Relaxed surfaces of Ba5OHg3 (P4/mmm)

Miller indices refer to the conventional cell with roughly a = 4.1 Å, c = 55.1 Å. A slab's termination, or an adsorbate's site, needn't be the most stable one. Unless it was free, the lattice is the bulk crystal's, which may come from another functional.

A (001) slab (15 Ba, 9 Hg and 3 O atoms), relaxed in r2SCAN+rVV10 with the first 21 atoms held:
27
Lattice="4.0901 0 0 0 4.0901 0 0 0 66.9369" pbc="T T F"
Hg 2.045 2.045 14.009
Ba 0 0 16.104
Hg 2.045 2.045 18.239
Ba 0 0 20.1
O 0 0 22.778
Ba 2.045 2.045 22.888
Ba 0 0 25.457
O 2.045 2.045 25.457
Ba 2.045 2.045 28.026
O 0 0 28.137
Ba 0 0 30.815
Hg 2.045 2.045 32.676
Ba 0 0 34.811
Hg 2.045 2.045 36.905
Ba 0 0 38.979
Hg 2.045 2.045 41.091
Ba 0 0 43.015
Ba 2.045 2.045 46.782
Hg 0 0 48.716
Ba 2.045 2.045 50.824
Hg 0 0 52.909
Ba 0 0 7.909
Hg 2.045 2.045 9.787
Ba 0 0 11.925
Ba 2.045 2.045 55.007
Hg 0 0 57.145
Ba 2.045 2.045 59.025

A (001) slab (15 Ba, 9 Hg and 3 O atoms), relaxed in r2SCAN+rVV10 with the first 20 atoms held:
27
Lattice="4.0901 0 0 0 4.0901 0 0 0 68.0264" pbc="T T F"
Ba 2.045 2.045 13.148
O 0 0 13.259
Ba 0 0 15.937
Hg 2.045 2.045 17.798
Ba 0 0 19.933
Hg 2.045 2.045 22.027
Ba 0 0 24.102
Hg 2.045 2.045 26.213
Ba 0 0 28.137
Ba 2.045 2.045 31.904
Hg 0 0 33.839
Ba 2.045 2.045 35.946
Hg 0 0 38.032
Ba 2.045 2.045 40.117
Hg 0 0 42.225
Ba 2.045 2.045 44.159
Ba 0 0 47.926
Hg 2.045 2.045 49.85
Ba 0 0 51.962
Hg 2.045 2.045 54.036
Ba 2.045 2.045 7.916
O 0 0 8.05
O 2.045 2.045 10.528
Ba 0 0 10.554
Ba 0 0 56.14
Hg 2.045 2.045 58.281
Ba 0 0 60.16

A (110) slab (60 Ba, 36 Hg and 12 O atoms), relaxed in r2SCAN+rVV10 with the first 54 atoms held:
108
Lattice="5.7843 0 0 0 54.9043 0 0 0 24.4764" pbc="T T F"
O 0 0 10.792
Ba 2.892 0 10.792
Ba 0 2.569 10.792
O 2.892 2.679 10.792
Ba 2.892 5.357 10.792
Hg 0 7.218 10.792
Ba 2.892 9.354 10.792
Hg 0 11.448 10.792
Ba 2.892 13.522 10.792
Hg 0 15.633 10.792
Ba 2.892 17.557 10.792
Ba 0 21.325 10.792
Hg 2.892 23.259 10.792
Ba 0 25.366 10.792
Hg 2.892 27.452 10.792
Ba 0 29.538 10.792
Hg 2.892 31.645 10.792
Ba 0 33.58 10.792
Ba 2.892 37.347 10.792
Hg 0 39.271 10.792
Ba 2.892 41.382 10.792
Hg 0 43.456 10.792
Ba 2.892 45.551 10.792
Hg 0 47.686 10.792
Ba 2.892 49.547 10.792
O 2.892 52.225 10.792
Ba 0 52.335 10.792
Ba 0 0 13.684
O 2.892 0 13.684
Ba 2.892 2.569 13.684
O 0 2.679 13.684
Ba 0 5.357 13.684
Hg 2.892 7.218 13.684
Ba 0 9.354 13.684
Hg 2.892 11.448 13.684
Ba 0 13.522 13.684
Hg 2.892 15.633 13.684
Ba 0 17.557 13.684
Ba 2.892 21.325 13.684
Hg 0 23.259 13.684
Ba 2.892 25.366 13.684
Hg 0 27.452 13.684
Ba 2.892 29.538 13.684
Hg 0 31.645 13.684
Ba 2.892 33.58 13.684
Ba 0 37.347 13.684
Hg 2.892 39.271 13.684
Ba 0 41.382 13.684
Hg 2.892 43.456 13.684
Ba 0 45.551 13.684
Hg 2.892 47.686 13.684
Ba 0 49.547 13.684
O 0 52.225 13.684
Ba 2.892 52.335 13.684
Ba 0 5.089 7.468
Ba 0 49.815 7.468
Ba 0 17.546 7.795
Ba 2.892 21.321 7.792
Ba 2.892 33.584 7.792
Ba 0 37.358 7.795
Ba 0 9.262 7.892
Ba 0 13.488 7.862
Ba 2.892 25.361 7.864
Ba 2.892 29.543 7.864
Ba 0 41.416 7.862
Ba 0 45.642 7.892
Ba 0 0 7.956
Hg 2.892 7.113 8.029
Hg 2.892 15.595 8.049
Hg 0 23.278 8.037
Hg 0 31.627 8.037
Hg 2.892 39.31 8.049
Hg 2.892 47.792 8.029
Ba 2.892 2.525 8.1
Hg 2.892 11.398 8.054
Hg 0 27.452 8.059
Hg 2.892 43.506 8.054
Ba 2.892 52.379 8.1
O 2.892 0 8.209
O 0 2.665 8.215
O 0 52.239 8.215
O 0 0 16.268
O 2.892 2.665 16.262
O 2.892 52.239 16.262
Ba 0 2.525 16.376
Hg 0 7.113 16.448
Hg 0 11.398 16.423
Hg 0 15.595 16.427
Hg 2.892 23.278 16.439
Hg 2.892 27.452 16.417
Hg 2.892 31.627 16.439
Hg 0 39.31 16.427
Hg 0 43.506 16.423
Hg 0 47.792 16.448
Ba 0 52.379 16.376
Ba 2.892 0 16.52
Ba 2.892 9.262 16.585
Ba 2.892 13.488 16.615
Ba 0 25.361 16.613
Ba 0 29.543 16.613
Ba 2.892 41.416 16.615
Ba 2.892 45.642 16.585
Ba 2.892 17.546 16.682
Ba 0 21.321 16.684
Ba 0 33.584 16.684
Ba 2.892 37.358 16.682
Ba 2.892 5.089 17.009
Ba 2.892 49.815 17.009

A (111) slab (60 Ba, 36 Hg and 12 O atoms), relaxed in r2SCAN+rVV10 with the first 42 atoms held:
108
Lattice="5.7843 0 0 2.8921 54.9804 0 0 0 27.1543" pbc="T T F"
Ba 2.892 33.229 11.433
Ba 5.784 36.991 11.631
Hg 2.892 38.912 11.732
Ba 5.784 41.021 11.843
Hg 2.892 43.092 11.952
Ba 5.784 45.183 12.062
Hg 2.892 47.316 12.175
Ba 5.784 49.174 12.273
O 5.784 51.848 12.414
Ba 2.892 51.959 12.419
O 2.892 54.524 12.555
Ba 5.784 54.524 12.555
Ba 5.784 2.109 12.69
O 2.892 2.219 12.695
Ba 2.892 4.894 12.836
Hg 5.784 6.752 12.934
Ba 2.892 8.884 13.047
Hg 5.784 10.976 13.157
Ba 2.892 13.047 13.266
Hg 5.784 15.155 13.377
Ba 2.892 17.077 13.478
Ba 5.784 20.839 13.676
Hg 2.892 22.77 13.778
Ba 5.784 24.875 13.889
Hg 2.892 26.958 13.999
Ba 5.784 29.041 14.108
Hg 2.892 31.145 14.219
Ba 5.784 33.077 14.321
Ba 2.892 36.839 14.519
Hg 5.784 38.76 14.62
Ba 2.892 40.869 14.731
Hg 5.784 42.94 14.84
Ba 2.892 45.031 14.951
Hg 5.784 47.163 15.063
Ba 2.892 49.022 15.161
O 2.892 51.696 15.302
Ba 5.784 51.806 15.308
Ba 2.892 54.372 15.443
O 5.784 54.372 15.443
Ba 2.892 1.957 15.578
O 5.784 2.067 15.584
Ba 5.784 4.741 15.724
Ba 5.784 21.147 7.665
Ba 5.784 25.176 7.993
Hg 2.892 23.062 8.17
Ba 5.784 29.354 8.208
Ba 5.784 33.423 8.349
Hg 2.892 27.239 8.402
Hg 2.892 31.432 8.57
Ba 2.892 37.173 8.639
Ba 2.892 41.213 8.919
Hg 5.784 39.1 8.993
Ba 2.892 49.616 8.969
Hg 5.784 43.288 9.22
Ba 2.892 45.429 9.172
Hg 5.784 47.567 9.419
Ba 5.784 4.798 9.493
Ba 5.784 52.142 9.735
Ba 2.892 54.672 9.722
O 2.892 51.997 9.839
Ba 2.892 2.205 9.997
O 5.784 54.66 9.974
O 5.784 2.339 10.12
Hg 2.892 6.791 10.177
Ba 5.784 8.945 10.156
Ba 5.784 13.168 10.334
Hg 2.892 11.069 10.441
Ba 5.784 17.243 10.446
Hg 2.892 15.244 10.656
Hg 5.784 22.846 10.656
Ba 2.892 20.918 10.797
Hg 5.784 27.113 10.946
Ba 2.892 24.993 11.029
Hg 5.784 31.33 11.107
Ba 2.892 29.191 11.239
Ba 5.784 8.657 15.929
Ba 5.784 12.876 16.14
Hg 2.892 6.372 16.197
Hg 2.892 10.756 16.219
Ba 5.784 16.959 16.361
Hg 2.892 15.012 16.501
Hg 5.784 22.66 16.511
Ba 2.892 20.644 16.715
Hg 5.784 26.806 16.709
Ba 2.892 24.707 16.817
Ba 2.892 28.884 17.031
Hg 5.784 30.978 16.962
Ba 2.892 32.917 17.316
Hg 2.892 38.655 17.362
Ba 5.784 36.693 17.514
Hg 2.892 42.844 17.578
Ba 5.784 40.747 17.659
Hg 2.892 47.121 17.829
Ba 5.784 44.968 17.851
O 5.784 51.565 17.875
Ba 2.892 51.705 17.996
O 2.892 54.233 18.022
O 2.892 1.891 18.165
Ba 5.784 1.767 18.257
Ba 5.784 54.216 18.28
Ba 5.784 49.108 18.492
Hg 5.784 6.298 18.611
Hg 5.784 10.597 18.762
Ba 2.892 8.457 18.948
Hg 5.784 14.806 18.978
Ba 2.892 4.255 19.094
Ba 2.892 12.673 19.174
Ba 2.892 16.717 19.482

A (001) slab (15 Ba, 9 Hg and 3 O atoms), relaxed in RPBE with the first 23 atoms held:
27
Lattice="4.0901 0 0 0 4.0901 0 0 0 67.2561" pbc="T T F"
Ba 0 0 11.989
Hg 2.045 2.045 14.094
Ba 0 0 16.213
Hg 2.045 2.045 18.365
Ba 0 0 20.283
O 0 0 22.995
Ba 2.045 2.045 23.087
Ba 0 0 25.7
O 2.045 2.045 25.7
Ba 2.045 2.045 28.312
O 0 0 28.404
Ba 0 0 31.116
Hg 2.045 2.045 33.034
Ba 0 0 35.186
Hg 2.045 2.045 37.305
Ba 0 0 39.41
Hg 2.045 2.045 41.55
Ba 0 0 43.499
Ba 2.045 2.045 46.947
Hg 0 0 48.901
Ba 2.045 2.045 51.038
Hg 0 0 53.152
Ba 2.045 2.045 55.265
Ba 0 0 7.691
Hg 2.045 2.045 9.694
Hg 0 0 57.554
Ba 2.045 2.045 59.557

A (001) slab with N added as an adsorbate (30 Ba, 18 Hg, 1 N and 6 O atoms), relaxed in RPBE with the first 50 atoms held:
55
Lattice="4.0901 4.0901 0 -4.0901 4.0901 0 0 0 67.2561" pbc="T T F"
Ba -2.045 2.045 6.449
Ba 2.045 2.045 6.449
Hg 0 0 8.452
Hg 0 4.09 8.452
Ba -2.045 2.045 10.741
Ba 2.045 2.045 10.741
Hg 0 0 12.854
Hg 0 4.09 12.854
Ba -2.045 2.045 14.968
Ba 2.045 2.045 14.968
Hg 0 0 17.105
Hg 0 4.09 17.105
Ba -2.045 2.045 19.059
Ba 2.045 2.045 19.059
Ba 0 0 22.507
Ba 0 4.09 22.507
Hg -2.045 2.045 24.456
Hg 2.045 2.045 24.456
Ba 0 0 26.596
Ba 0 4.09 26.596
Hg -2.045 2.045 28.701
Hg 2.045 2.045 28.701
Ba 0 0 30.82
Ba 0 4.09 30.82
Hg -2.045 2.045 32.972
Hg 2.045 2.045 32.972
Ba 0 0 34.89
Ba 0 4.09 34.89
O 0 0 37.602
O 0 4.09 37.602
Ba -2.045 2.045 37.694
Ba 2.045 2.045 37.694
Ba 0 0 40.307
O -2.045 2.045 40.307
O 2.045 2.045 40.307
Ba 0 4.09 40.307
Ba -2.045 2.045 42.919
Ba 2.045 2.045 42.919
O 0 0 43.011
O 0 4.09 43.011
Ba 0 0 45.723
Ba 0 4.09 45.723
Hg -2.045 2.045 47.641
Hg 2.045 2.045 47.641
Ba 0 0 49.794
Ba 0 4.09 49.794
Hg -2.045 2.045 51.912
Hg 2.045 2.045 51.912
Ba 0 0 54.017
Ba 0 4.09 54.017
Hg -1.975 2.045 56.295
Hg 1.991 2.045 56.263
N -1.649 6.135 58.514
Ba 4.006 4.039 58.61
Ba -0.084 4.141 58.61

A (001) slab with N added as an adsorbate (30 Ba, 18 Hg, 1 N and 6 O atoms), relaxed in RPBE with the first 50 atoms held:
55
Lattice="4.0901 4.0901 0 -4.0901 4.0901 0 0 0 67.2561" pbc="T T F"
Ba -2.045 2.045 6.449
Ba 2.045 2.045 6.449
Hg 0 0 8.452
Hg 0 4.09 8.452
Ba -2.045 2.045 10.741
Ba 2.045 2.045 10.741
Hg 0 0 12.854
Hg 0 4.09 12.854
Ba -2.045 2.045 14.968
Ba 2.045 2.045 14.968
Hg 0 0 17.105
Hg 0 4.09 17.105
Ba -2.045 2.045 19.059
Ba 2.045 2.045 19.059
Ba 0 0 22.507
Ba 0 4.09 22.507
Hg -2.045 2.045 24.456
Hg 2.045 2.045 24.456
Ba 0 0 26.596
Ba 0 4.09 26.596
Hg -2.045 2.045 28.701
Hg 2.045 2.045 28.701
Ba 0 0 30.82
Ba 0 4.09 30.82
Hg -2.045 2.045 32.972
Hg 2.045 2.045 32.972
Ba 0 0 34.89
Ba 0 4.09 34.89
O 0 0 37.602
O 0 4.09 37.602
Ba -2.045 2.045 37.694
Ba 2.045 2.045 37.694
Ba 0 0 40.307
O -2.045 2.045 40.307
O 2.045 2.045 40.307
Ba 0 4.09 40.307
Ba -2.045 2.045 42.919
Ba 2.045 2.045 42.919
O 0 0 43.011
O 0 4.09 43.011
Ba 0 0 45.723
Ba 0 4.09 45.723
Hg -2.045 2.045 47.641
Hg 2.045 2.045 47.641
Ba 0 0 49.794
Ba 0 4.09 49.794
Hg -2.045 2.045 51.912
Hg 2.045 2.045 51.912
Ba 0 0 54.017
Ba 0 4.09 54.017
Hg -2.066 2.066 56.248
Hg -2.001 6.091 56.306
N -1.842 1.842 58.503
Ba 0.01 4.08 58.515
Ba -0.053 0.053 58.686

A (001) slab with N added as an adsorbate (30 Ba, 18 Hg, 1 N and 6 O atoms), relaxed in RPBE with the first 50 atoms held:
55
Lattice="4.0901 4.0901 0 -4.0901 4.0901 0 0 0 67.2561" pbc="T T F"
Ba -2.045 2.045 6.449
Ba 2.045 2.045 6.449
Hg 0 0 8.452
Hg 0 4.09 8.452
Ba -2.045 2.045 10.741
Ba 2.045 2.045 10.741
Hg 0 0 12.854
Hg 0 4.09 12.854
Ba -2.045 2.045 14.968
Ba 2.045 2.045 14.968
Hg 0 0 17.105
Hg 0 4.09 17.105
Ba -2.045 2.045 19.059
Ba 2.045 2.045 19.059
Ba 0 0 22.507
Ba 0 4.09 22.507
Hg -2.045 2.045 24.456
Hg 2.045 2.045 24.456
Ba 0 0 26.596
Ba 0 4.09 26.596
Hg -2.045 2.045 28.701
Hg 2.045 2.045 28.701
Ba 0 0 30.82
Ba 0 4.09 30.82
Hg -2.045 2.045 32.972
Hg 2.045 2.045 32.972
Ba 0 0 34.89
Ba 0 4.09 34.89
O 0 0 37.602
O 0 4.09 37.602
Ba -2.045 2.045 37.694
Ba 2.045 2.045 37.694
Ba 0 0 40.307
O -2.045 2.045 40.307
O 2.045 2.045 40.307
Ba 0 4.09 40.307
Ba -2.045 2.045 42.919
Ba 2.045 2.045 42.919
O 0 0 43.011
O 0 4.09 43.011
Ba 0 0 45.723
Ba 0 4.09 45.723
Hg -2.045 2.045 47.641
Hg 2.045 2.045 47.641
Ba 0 0 49.794
Ba 0 4.09 49.794
Hg -2.045 2.045 51.912
Hg 2.045 2.045 51.912
Ba 0 0 54.017
Ba 0 4.09 54.017
Hg -2.045 2.045 56.252
Hg 2.045 2.045 56.299
N -2.045 2.045 58.52
Ba 0 0 58.586
Ba 0 4.09 58.586
